Relaxed structures from a DFT study of a Ge vacancy near the interface of SiO2 on Si0.75Ge0.25(001) strained to Si

They can include metastable forms and reference structures, such as a clean host or a free molecule. Learned potentials proposed many of the starting structures, and made any amorphous part.

A periodic cell (Ge19H6O69Si113, charge -1, net moment 1 μB), relaxed in r2SCAN:
207
Lattice="10.8886 0 0 0 10.8886 0 0.5327 0.1803 30.2467" pbc="T T T"
O 2.826 8.157 0.156
O 8.342 2.664 0.256
Si 4.4 4.1 0.644
Si 1.668 7.066 0.615
Si 3.942 9.283 0.639
Si 1.28 1.248 0.718
Si 9.147 9.072 0.742
Si 7.251 1.534 0.775
Si 9.454 3.737 0.849
Si 7.461 7.339 0.766
Si 2.815 5.379 1.87
Si 8.325 5.479 1.975
Si 0.096 8.163 1.971
Si 5.587 8.157 1.953
Si 2.817 10.879 1.979
Si 5.676 2.733 2.052
Si 8.289 10.807 2.101
Si 0.052 2.564 2.197
Si 4.216 1.354 3.328
Si 1.509 4.022 3.338
Si 4.214 6.725 3.282
Si 7.002 4.096 3.406
Si 9.706 6.758 3.383
Si 1.471 9.5 3.36
Si 6.859 9.5 3.421
Si 9.618 1.222 3.532
Si 2.881 2.701 4.725
Si 2.87 8.114 4.672
Si 8.3 8.128 4.725
Si 8.309 2.694 4.792
Ge 0.14 5.358 4.774
Ge 5.536 5.376 4.765
Ge 5.507 10.856 4.798
Ge 0.123 10.76 4.862
Ge 1.53 1.331 6.165
Ge 6.934 1.342 6.194
Si 4.196 3.998 6.188
Si 9.664 3.995 6.19
Ge 1.539 6.77 6.151
Ge 6.951 6.768 6.157
Si 4.158 9.438 6.154
Si 9.613 9.408 6.215
Si 8.303 5.354 7.539
Si 5.543 8.115 7.534
Si 5.548 2.663 7.589
Si 11.02 2.659 7.566
Si 2.87 5.376 7.561
Si 11.002 8.078 7.563
Si 2.847 10.802 7.552
Si 8.287 10.809 7.571
Si 4.197 1.264 8.926
Si 9.643 1.301 8.922
Si 1.516 3.996 8.913
Si 6.946 4.01 8.922
Si 9.648 6.706 8.913
Si 4.207 6.759 8.931
Si 1.483 9.444 8.911
Si 6.912 9.434 8.913
Si 2.898 2.669 10.282
Si 8.298 2.659 10.301
Ge 10.994 5.311 10.305
Ge 5.573 5.37 10.318
Si 2.85 8.123 10.304
Si 8.277 8.065 10.256
Ge 5.515 10.742 10.336
Ge 10.992 10.787 10.31
Ge 1.554 1.294 11.675
Ge 6.896 1.298 11.685
Si 4.235 3.983 11.719
Si 9.625 3.984 11.736
Ge 1.511 6.718 11.69
Si 9.594 9.386 11.653
Ge 6.98 6.726 11.765
Si 4.171 9.381 11.808
Si 11.03 2.625 13.03
Si 10.925 8.03 13.026
Si 8.223 10.723 12.998
Si 5.621 2.71 13.133
Si 2.911 5.366 13.08
Si 2.869 10.84 13.15
Si 8.263 5.279 13.178
Si 5.53 7.987 13.196
Si 9.61 1.211 14.246
Si 1.393 9.402 14.315
Si 1.509 4.012 14.362
Si 4.219 1.395 14.515
Si 9.614 6.718 14.497
Si 6.851 9.457 14.458
Si 6.793 4.13 14.614
Si 4.232 6.593 14.655
Si 8.364 2.639 15.59
Si 10.895 10.723 15.614
Si 2.795 8.158 15.682
Si 3.11 3.055 15.817
Ge 11.102 5.389 15.819
Si 8.235 8.139 15.814
Ge 5.585 10.912 15.915
O 1.094 0.826 16.349
Si 4.349 4.953 16.514
Si 10.073 3.567 16.917
Si 7.324 1.212 17.108
Si 1.851 6.582 17.095
Si 3.956 9.594 17.086
Si 9.376 9.736 17.108
O 2.415 2.694 17.315
Si 0.908 2.053 17.393
O 3.153 5.655 17.478
O 5.471 4.493 17.649
Ge 6.999 7.266 17.635
O 8.364 10.929 17.67
H 3.038 10.517 17.81
O 6.774 2.193 18.319
H 9.606 3.917 18.276
O 10.055 8.969 18.398
O 1.176 7.169 18.463
Si 5.37 8.621 18.623
O 0.474 1.365 18.804
Si 6.304 3.684 18.781
O 7.594 4.579 19.235
Si 10.713 7.693 19.168
O 9.677 6.441 19.261
Si 8.077 6.132 19.436
O 5.938 9.963 19.415
O 4.807 7.631 19.823
O 5.385 3.48 20.097
Si 10.898 1.369 20.341
O 9.289 1.251 20.623
O 11.146 8.235 20.636
O 4.655 0.997 20.768
Si 5.603 10.588 20.864
O 0.493 2.772 20.961
O 7.798 6.491 21.013
O 0.659 10.916 21.009
Si 4.612 2.564 21.171
O 3.08 3.014 21.231
Si 4.594 7.851 21.41
O 6.987 0.169 21.54
O 1.56 5.13 21.611
Si 10.898 9.533 21.561
Si 8.567 0.308 21.739
O 4.862 9.425 21.739
O 9.287 9.745 21.681
Si 1.653 3.501 21.802
O 3.08 7.405 21.767
O 5.592 6.939 22.302
Si 7.07 6.298 22.439
Si 2.339 6.201 22.541
O 5.305 2.735 22.629
O 7.014 4.729 22.859
O 0.649 9.271 23.013
O 8.798 0.912 23.222
O 1.379 3.042 23.324
O 3.464 5.324 23.316
O 7.83 7.09 23.634
Si 6.212 3.571 23.664
O 1.363 6.822 23.663
H 1.881 3.425 24.05
Si 0.693 8.187 24.198
O 7.177 2.549 24.465
Si 8.085 1.218 24.63
O 10.113 7.811 24.7
O 5.294 4.283 24.799
Si 3.921 5.122 24.842
Si 8.642 7.284 25.014
O 7.183 10.825 25.11
O 1.514 8.815 25.421
O 2.728 4.241 25.517
O 4.106 6.551 25.56
O 9.276 1.505 25.689
O 8.721 5.852 25.788
O 5.447 8.839 25.933
O 7.974 8.417 25.965
Si 6.879 9.597 26.139
H 2.957 10.695 26.29
O 0.75 2.69 26.36
Si 4.57 7.661 26.645
Si 2.217 9.498 26.7
Si 10.14 2.239 26.831
Si 2.019 3.581 26.814
O 9.366 3.619 27.216
Si 8.968 5.194 27.248
O 3.267 8.383 27.285
O 3.107 2.64 27.544
O 5.275 4.174 27.639
O 6.9 10.231 27.632
O 1.602 4.787 27.794
O 5.432 6.853 27.767
O 1.091 9.931 27.785
O 10.326 1.153 28.031
O 5.345 1.462 27.986
O 10.168 6.032 27.973
O 7.599 5.335 28.085
Si 4.548 2.843 28.241
Si 6.017 5.452 28.34
Si 6.132 0.247 28.729
Si 0.577 5.515 28.805
Si 11.005 10.759 28.779
O 9.906 9.737 29.407
O 1.394 6.706 29.525
O 5.098 10.187 29.543
H 7.709 7.291 29.578
O 7.212 0.935 29.703
O 4.392 3.141 29.825
O 10.931 4.42 29.858
O 5.749 5.366 29.942
H 2.367 2.381 30.002
O 0.933 0.366 30.075

A periodic cell (Ge19H6O69Si113, charge -1, net moment 1 μB), relaxed in r2SCAN:
207
Lattice="10.8886 0 0 0 10.8886 0 0.5327 0.1803 30.2467" pbc="T T T"
O 2.824 8.189 0.151
O 8.339 2.696 0.253
Si 4.41 4.119 0.637
Si 1.666 7.095 0.605
Si 3.945 9.313 0.629
Si 1.285 1.283 0.715
Si 9.153 9.101 0.745
Si 7.254 1.558 0.768
Si 9.449 3.769 0.845
Si 7.463 7.371 0.765
Si 2.818 5.406 1.854
Si 5.586 8.19 1.948
Si 2.824 0.025 1.972
Si 8.325 5.512 1.975
Si 0.101 8.193 1.972
Si 5.684 2.76 2.052
Si 8.293 10.838 2.101
Si 0.049 2.596 2.192
Si 4.218 1.389 3.327
Si 1.509 4.057 3.329
Si 4.21 6.757 3.272
Si 7.003 4.131 3.405
Si 9.706 6.792 3.383
Si 1.475 9.537 3.353
Si 6.858 9.535 3.417
Si 9.616 1.259 3.531
Si 2.88 2.74 4.721
Si 2.871 8.151 4.666
Si 8.299 8.166 4.723
Si 8.31 2.733 4.792
Ge 0.143 5.394 4.771
Ge 5.534 5.415 4.757
Ge 5.509 10.892 4.796
Ge 0.126 10.798 4.855
Ge 1.538 6.812 6.148
Ge 1.526 1.373 6.161
Ge 6.933 1.383 6.192
Si 4.194 4.043 6.183
Si 9.664 4.037 6.188
Ge 6.944 6.81 6.152
Si 4.157 9.477 6.151
Si 9.613 9.451 6.21
Si 8.3 5.4 7.532
Si 5.542 8.16 7.536
Si 2.845 10.845 7.546
Si 5.546 2.709 7.585
Si 11.018 2.701 7.566
Si 2.873 5.422 7.56
Si 11.002 8.123 7.559
Si 8.29 10.854 7.567
Si 4.192 1.313 8.918
Si 9.645 1.343 8.927
Si 1.515 4.04 8.906
Si 6.948 4.053 8.917
Si 4.205 6.807 8.935
Si 9.64 6.755 8.904
Si 1.48 9.491 8.909
Si 6.915 9.484 8.909
Si 2.886 2.708 10.28
Si 8.299 2.708 10.304
Ge 5.579 5.414 10.313
Ge 10.994 5.366 10.287
Si 8.283 8.121 10.255
Si 2.846 8.178 10.307
Ge 5.513 10.798 10.324
Ge 10.992 10.832 10.318
Ge 1.546 1.339 11.692
Ge 6.905 1.338 11.689
Si 4.213 4.043 11.7
Si 9.648 4.024 11.726
Ge 1.489 6.777 11.681
Si 9.591 9.441 11.668
Ge 6.967 6.795 11.754
Si 4.171 9.451 11.799
Si 10.922 8.085 13.046
Si 8.214 10.764 13.029
Si 5.555 2.717 13.113
Si 11.038 2.679 13.059
Si 2.891 5.427 13.055
Si 8.338 5.399 13.14
Si 5.521 8.061 13.184
Si 2.878 10.899 13.169
Si 9.627 1.237 14.267
Si 1.43 9.43 14.326
Si 6.991 4.011 14.444
Si 1.543 4.06 14.373
Si 6.862 9.473 14.487
Si 4.204 1.456 14.576
Si 4.259 6.608 14.595
Si 9.618 6.797 14.554
Si 10.906 10.723 15.639
Si 8.409 2.624 15.711
Si 2.837 8.169 15.694
Ge 11.134 5.431 15.82
Si 3.175 3.196 15.867
Si 8.137 8.091 15.904
Ge 5.58 10.931 15.928
O 1.084 0.849 16.371
Si 4.515 5.099 16.668
Si 10.124 3.627 16.962
Si 1.889 6.602 17.125
Si 3.975 9.61 17.122
Si 9.366 9.682 17.1
Si 7.318 1.159 17.178
O 2.433 2.749 17.319
Si 0.939 2.086 17.409
O 3.228 5.736 17.546
Ge 6.66 6.938 17.46
O 5.402 4.147 17.704
O 8.381 10.887 17.671
H 3.017 10.534 17.791
H 9.665 3.978 18.321
O 10.081 8.975 18.398
O 6.837 2.05 18.469
O 1.142 7.132 18.476
Si 5.396 8.556 18.614
O 0.504 1.399 18.819
Si 6.328 3.543 18.882
O 7.595 4.5 19.239
O 9.566 6.458 19.163
Si 10.66 7.657 19.155
Si 7.963 6.106 19.352
O 5.993 9.876 19.441
O 4.745 7.604 19.808
O 5.444 3.396 20.224
Si 10.911 1.317 20.349
O 9.301 1.19 20.617
O 11.076 8.152 20.645
O 4.667 0.916 20.802
Si 5.626 10.511 20.88
O 0.495 2.688 21.042
O 7.736 6.457 20.955
O 0.665 10.834 20.959
Si 4.618 2.472 21.246
O 3.087 2.935 21.264
Si 4.559 7.797 21.398
O 1.561 5.055 21.635
Si 10.899 9.472 21.557
O 6.999 11.004 21.567
O 9.3 9.714 21.74
Si 8.577 0.276 21.756
Si 1.667 3.43 21.849
O 3.043 7.362 21.767
O 4.871 9.357 21.754
O 5.542 6.855 22.273
Si 7.032 6.238 22.388
Si 2.324 6.149 22.55
O 5.273 2.643 22.725
O 6.99 4.665 22.809
O 0.702 9.22 22.99
O 8.805 0.928 23.219
O 3.463 5.291 23.326
O 1.422 2.991 23.383
O 7.775 7.032 23.599
Si 6.211 3.542 23.681
O 1.348 6.763 23.679
H 1.931 3.396 24.091
Si 0.674 8.14 24.179
O 7.2 2.557 24.5
Si 8.105 1.223 24.636
O 10.063 7.796 24.604
O 5.322 4.302 24.81
Si 3.94 5.125 24.848
Si 8.606 7.259 24.96
O 7.204 10.827 25.112
O 1.442 8.75 25.448
O 2.758 4.246 25.546
O 4.115 6.567 25.546
O 9.306 1.502 25.688
O 8.717 5.843 25.762
O 7.953 8.395 25.925
O 5.44 8.863 25.937
Si 6.887 9.596 26.129
H 2.909 10.666 26.202
O 0.761 2.712 26.379
Si 4.567 7.675 26.636
Si 2.187 9.481 26.674
Si 10.15 2.253 26.833
Si 2.036 3.593 26.836
O 9.361 3.626 27.211
Si 8.97 5.205 27.227
O 3.256 8.391 27.27
O 3.116 2.642 27.566
O 5.284 4.184 27.639
O 6.922 10.227 27.629
O 1.625 4.801 27.816
O 5.426 6.866 27.761
O 1.097 9.951 27.781
O 10.18 6.043 27.939
O 10.331 1.175 28.041
O 5.368 1.473 27.972
O 7.606 5.362 28.073
Si 4.568 2.849 28.241
Si 6.023 5.469 28.331
Si 6.152 0.255 28.716
Si 0.578 5.541 28.795
Si 11.018 10.781 28.778
O 9.919 9.763 29.413
O 1.381 6.743 29.518
O 5.108 10.205 29.532
H 7.714 7.319 29.576
O 7.222 0.947 29.701
O 4.422 3.142 29.828
O 10.921 4.459 29.856
O 5.758 5.385 29.935
H 2.368 2.429 30.009
O 0.955 0.391 30.069

A periodic cell (Ge19H6O69Si113), relaxed in r2SCAN:
207
Lattice="10.8886 0 0 0 10.8886 0 0.5327 0.1803 30.2467" pbc="T T T"
O 2.82 8.17 0.162
O 8.336 2.679 0.258
Si 4.395 4.105 0.635
Si 1.662 7.076 0.609
Si 3.938 9.296 0.637
Si 1.275 1.263 0.715
Si 9.144 9.084 0.74
Si 7.248 1.545 0.769
Si 9.449 3.752 0.845
Si 7.455 7.353 0.765
Si 2.811 5.39 1.864
Si 8.32 5.495 1.974
Si 0.092 8.176 1.97
Si 5.581 8.172 1.953
Si 2.813 10.896 1.976
Si 5.673 2.746 2.05
Si 8.287 10.82 2.099
Si 0.046 2.58 2.195
Si 4.21 1.371 3.327
Si 1.502 4.04 3.335
Si 4.206 6.739 3.278
Si 6.996 4.114 3.403
Si 9.699 6.775 3.383
Si 1.466 9.517 3.355
Si 6.854 9.518 3.418
Si 9.611 1.24 3.529
Si 2.874 2.721 4.724
Si 2.865 8.132 4.668
Si 8.294 8.149 4.725
Si 8.304 2.714 4.789
Ge 0.135 5.377 4.772
Ge 5.53 5.396 4.764
Ge 5.501 10.874 4.795
Ge 0.118 10.778 4.858
Ge 1.532 6.792 6.148
Ge 1.52 1.351 6.163
Ge 6.926 1.364 6.19
Si 4.189 4.02 6.186
Si 9.657 4.017 6.186
Ge 6.942 6.794 6.156
Si 9.608 9.432 6.215
Si 4.151 9.458 6.15
Si 8.294 5.379 7.533
Si 5.536 8.144 7.538
Si 2.839 10.822 7.549
Si 5.54 2.682 7.588
Si 11.012 2.683 7.566
Si 2.866 5.401 7.559
Si 10.997 8.101 7.562
Si 8.281 10.838 7.569
Si 4.189 1.282 8.923
Si 9.638 1.326 8.927
Si 1.514 4.016 8.907
Si 6.938 4.034 8.914
Si 9.639 6.728 8.906
Si 4.202 6.783 8.93
Si 1.479 9.465 8.912
Si 6.91 9.469 8.915
Si 2.887 2.684 10.28
Si 8.288 2.697 10.306
Ge 10.995 5.342 10.295
Ge 5.568 5.39 10.314
Si 2.848 8.146 10.307
Si 8.278 8.098 10.25
Ge 5.505 10.772 10.347
Ge 10.986 10.812 10.311
Ge 1.547 1.311 11.681
Ge 6.901 1.331 11.695
Si 4.211 4.018 11.708
Si 9.645 3.999 11.729
Ge 1.501 6.745 11.687
Ge 6.963 6.769 11.745
Si 9.589 9.417 11.655
Si 4.17 9.398 11.816
Si 10.939 8.074 13.028
Si 8.203 10.737 13.01
Si 11.023 2.636 13.051
Si 5.556 2.724 13.146
Si 2.877 5.377 13.078
Si 8.335 5.395 13.14
Si 5.523 8.001 13.21
Si 2.869 10.861 13.157
Si 9.637 1.173 14.245
Si 1.432 9.403 14.331
Si 1.502 4.012 14.384
Si 7.044 3.993 14.458
Si 9.654 6.784 14.528
Si 6.856 9.46 14.475
Si 4.208 1.393 14.556
Si 4.247 6.544 14.639
Si 8.445 2.585 15.681
Si 2.832 8.136 15.696
Si 10.922 10.707 15.654
Ge 11.106 5.404 15.834
Si 8.251 8.17 15.842
Si 3.082 3.034 15.851
Ge 5.588 10.903 15.931
O 1.091 0.873 16.335
Si 4.298 4.923 16.555
Si 10.108 3.601 16.982
Si 1.848 6.59 17.118
Si 3.975 9.576 17.105
Si 7.312 1.182 17.154
Si 9.395 9.735 17.153
Si 0.91 2.051 17.438
O 2.419 2.685 17.362
O 3.148 5.654 17.511
O 5.492 4.43 17.58
Ge 6.983 7.169 17.56
O 8.375 10.923 17.7
H 3.031 10.492 17.803
O 6.776 2.174 18.348
H 9.597 3.935 18.325
O 10.061 8.964 18.436
O 1.176 7.177 18.478
Si 5.401 8.566 18.608
O 0.455 1.315 18.808
Si 6.294 3.671 18.786
O 7.576 4.573 19.234
Si 10.711 7.679 19.202
O 9.676 6.426 19.261
Si 8.069 6.13 19.43
O 5.985 9.904 19.396
O 4.819 7.583 19.796
O 5.334 3.489 20.066
Si 10.893 1.331 20.359
O 9.285 1.206 20.627
O 4.698 0.979 20.706
O 11.15 8.204 20.668
Si 5.618 10.551 20.838
O 0.49 2.742 20.952
O 7.784 6.495 21
O 0.668 10.885 21.02
Si 4.611 2.534 21.152
O 3.07 2.948 21.234
Si 4.58 7.822 21.383
O 6.992 10.999 21.543
O 1.568 5.09 21.596
Si 10.911 9.508 21.594
O 3.067 7.37 21.725
O 4.832 9.403 21.688
O 9.301 9.713 21.71
Si 8.568 0.27 21.756
Si 1.651 3.463 21.803
O 5.577 6.925 22.285
Si 7.056 6.287 22.431
Si 2.337 6.172 22.525
O 5.324 2.706 22.597
O 7.004 4.715 22.83
O 0.677 9.257 23.038
O 8.797 0.896 23.224
O 1.369 3.014 23.324
O 3.467 5.308 23.302
Si 6.212 3.555 23.644
O 1.365 6.795 23.646
O 7.799 7.076 23.634
H 1.866 3.4 24.054
Si 0.69 8.149 24.205
O 7.181 2.544 24.451
Si 8.086 1.214 24.633
O 10.098 7.772 24.659
O 5.288 4.261 24.777
Si 3.923 5.112 24.831
Si 8.626 7.27 25.007
O 7.181 10.825 25.116
O 2.726 4.24 25.512
O 4.119 6.542 25.547
O 1.483 8.747 25.459
O 9.278 1.507 25.687
O 8.699 5.843 25.79
O 5.453 8.833 25.925
O 7.982 8.417 25.958
Si 6.883 9.592 26.138
H 2.935 10.663 26.244
O 0.751 2.695 26.358
Si 4.578 7.653 26.635
Si 2.212 9.472 26.699
Si 10.143 2.24 26.829
Si 2.021 3.585 26.813
O 9.367 3.616 27.222
Si 8.966 5.191 27.249
O 3.278 8.373 27.284
O 3.108 2.643 27.543
O 5.282 4.172 27.637
O 6.901 10.223 27.635
O 1.608 4.79 27.797
O 5.443 6.85 27.757
O 1.109 9.929 27.799
O 10.333 1.152 28.027
O 5.347 1.462 27.981
O 10.171 6.035 27.961
O 7.607 5.331 28.103
Si 4.552 2.843 28.236
Si 6.022 5.451 28.338
Si 6.134 0.249 28.723
Si 0.577 5.523 28.797
Si 11.013 10.762 28.778
O 9.911 9.743 29.409
O 1.389 6.718 29.522
O 5.098 10.197 29.546
H 7.699 7.302 29.578
O 7.211 0.94 29.704
O 4.395 3.139 29.823
O 10.929 4.438 29.861
O 5.742 5.374 29.941
H 2.361 2.402 30.003
O 0.93 0.376 30.082

A periodic cell (Ge19H6O69Si113), relaxed in r2SCAN:
207
Lattice="10.8886 0 0 0 10.8886 0 0.5327 0.1803 30.2467" pbc="T T T"
O 2.82 8.2 0.149
O 8.336 2.706 0.252
Si 4.409 4.125 0.63
Si 1.662 7.106 0.594
Si 3.943 9.323 0.619
Si 1.28 1.292 0.707
Si 9.149 9.107 0.739
Si 7.253 1.565 0.761
Si 9.447 3.779 0.84
Si 7.459 7.378 0.758
Si 2.816 5.416 1.844
Si 5.584 8.202 1.939
Si 2.824 0.038 1.962
Si 5.684 2.77 2.047
Si 8.322 5.523 1.969
Si 0.099 8.203 1.965
Si 8.294 10.847 2.093
Si 0.05 2.609 2.185
Si 4.216 1.401 3.318
Si 1.508 4.071 3.32
Si 4.207 6.769 3.259
Si 1.474 9.55 3.341
Si 7.001 4.143 3.396
Si 9.705 6.803 3.375
Si 6.856 9.546 3.407
Si 9.616 1.271 3.52
Si 2.881 2.755 4.711
Ge 5.532 5.431 4.744
Si 2.871 8.165 4.653
Si 8.298 8.178 4.713
Si 8.311 2.746 4.781
Ge 0.144 5.407 4.761
Ge 0.126 10.811 4.843
Ge 5.508 10.905 4.785
Ge 1.526 1.386 6.147
Ge 1.539 6.827 6.135
Ge 6.943 6.823 6.14
Si 4.157 9.49 6.137
Ge 6.932 1.397 6.178
Si 4.195 4.061 6.169
Si 9.666 4.05 6.175
Si 9.614 9.465 6.195
Si 2.873 5.44 7.548
Si 8.302 5.414 7.519
Si 11.004 8.14 7.545
Si 5.542 8.175 7.524
Si 2.843 10.858 7.531
Si 5.547 2.727 7.568
Si 11.019 2.715 7.553
Si 8.292 10.87 7.551
Si 4.188 1.334 8.893
Si 9.65 1.352 8.912
Si 1.515 4.054 8.891
Si 6.952 4.066 8.901
Si 4.205 6.824 8.923
Si 9.641 6.773 8.886
Si 1.482 9.506 8.896
Si 6.919 9.503 8.892
Si 8.289 8.143 10.238
Si 2.881 2.718 10.264
Si 8.305 2.721 10.293
Ge 5.584 5.426 10.295
Ge 10.999 5.39 10.271
Si 2.847 8.197 10.299
Ge 5.511 10.825 10.297
Ge 10.995 10.846 10.312
Ge 6.924 1.336 11.67
Ge 1.546 1.353 11.687
Si 9.667 4.027 11.704
Si 4.214 4.054 11.671
Ge 1.492 6.792 11.671
Ge 6.965 6.819 11.726
Si 9.598 9.452 11.66
Si 4.173 9.49 11.772
Si 2.9 5.433 13.037
Si 10.926 8.097 13.046
Si 8.216 10.769 13.036
Si 5.533 2.707 13.095
Si 11.049 2.705 13.07
Si 8.361 5.442 13.115
Si 5.518 8.099 13.148
Si 2.884 10.922 13.17
Si 9.63 1.255 14.255
Si 7.1 3.921 14.315
Si 1.446 9.438 14.315
Si 1.57 4.077 14.382
Si 4.295 6.616 14.528
Si 6.859 9.472 14.488
Si 4.206 1.469 14.601
Si 9.632 6.805 14.567
Si 10.901 10.72 15.649
Si 2.853 8.15 15.684
Si 8.409 2.631 15.769
Ge 11.153 5.436 15.825
Si 3.197 3.228 15.894
Si 8.104 8.059 15.908
Ge 5.576 10.924 15.933
O 1.072 0.848 16.378
Si 4.579 5.119 16.782
Si 10.148 3.642 16.979
Si 1.902 6.602 17.142
Si 3.965 9.603 17.115
Si 9.349 9.655 17.104
Si 7.299 1.133 17.206
O 2.438 2.752 17.325
Si 0.948 2.082 17.425
Ge 6.627 6.904 17.492
O 3.249 5.757 17.582
O 8.374 10.866 17.668
O 5.393 4.082 17.785
H 2.987 10.517 17.768
H 9.69 3.986 18.338
O 10.077 8.962 18.394
O 6.848 2.004 18.511
O 1.135 7.131 18.476
Si 5.356 8.545 18.634
O 0.509 1.394 18.826
Si 6.348 3.492 18.95
O 7.621 4.459 19.248
O 9.547 6.455 19.15
Si 10.652 7.648 19.164
Si 7.961 6.066 19.377
O 5.977 9.854 19.443
O 4.698 7.592 19.81
O 5.493 3.358 20.302
Si 10.92 1.299 20.363
O 9.309 1.169 20.618
O 11.063 8.138 20.651
O 4.666 0.891 20.828
Si 5.627 10.486 20.898
O 7.728 6.426 20.964
O 0.677 10.81 20.953
O 0.506 2.667 21.054
Si 4.62 2.44 21.298
O 3.097 2.925 21.266
Si 4.535 7.774 21.41
Si 10.909 9.458 21.574
O 7.009 10.973 21.56
O 1.557 5.034 21.65
Si 8.584 0.265 21.769
O 3.02 7.349 21.782
O 4.873 9.328 21.762
O 9.314 9.707 21.767
Si 1.677 3.41 21.866
O 5.524 6.817 22.254
Si 7.012 6.206 22.399
Si 2.314 6.13 22.571
O 5.253 2.603 22.783
O 6.971 4.633 22.808
O 0.73 9.199 22.993
O 8.795 0.94 23.22
O 3.463 5.279 23.335
O 1.442 2.958 23.395
O 7.738 7.011 23.606
Si 6.203 3.524 23.713
O 1.337 6.739 23.7
H 1.938 3.371 24.11
Si 0.662 8.121 24.188
O 7.203 2.554 24.531
Si 8.108 1.218 24.649
O 10.034 7.793 24.558
O 5.322 4.306 24.83
Si 3.937 5.125 24.861
Si 8.59 7.249 24.956
O 7.211 10.817 25.11
O 4.11 6.572 25.545
O 1.398 8.721 25.477
O 2.754 4.245 25.552
O 9.315 1.491 25.694
O 8.719 5.834 25.755
O 7.947 8.383 25.927
O 5.436 8.867 25.938
Si 6.886 9.591 26.13
H 2.884 10.652 26.161
O 0.758 2.716 26.387
Si 4.562 7.681 26.637
Si 2.172 9.476 26.672
Si 10.149 2.254 26.839
Si 2.034 3.593 26.843
O 9.353 3.623 27.214
Si 8.967 5.202 27.224
O 3.251 8.396 27.269
O 3.115 2.64 27.571
O 5.279 4.191 27.642
O 6.925 10.228 27.628
O 1.63 4.804 27.824
O 5.42 6.873 27.763
O 1.105 9.965 27.793
O 10.178 6.043 27.932
O 5.374 1.479 27.968
O 10.329 1.183 28.054
O 7.604 5.37 28.07
Si 4.567 2.852 28.24
Si 6.021 5.475 28.328
Si 6.154 0.26 28.709
Si 0.577 5.549 28.79
Si 11.015 10.786 28.782
O 9.915 9.763 29.409
O 1.374 6.756 29.513
O 5.107 10.214 29.527
H 7.71 7.325 29.57
O 7.223 0.95 29.699
O 4.422 3.142 29.83
O 10.921 4.473 29.859
O 5.759 5.391 29.935
H 2.357 2.431 29.99
O 0.939 0.39 30.088
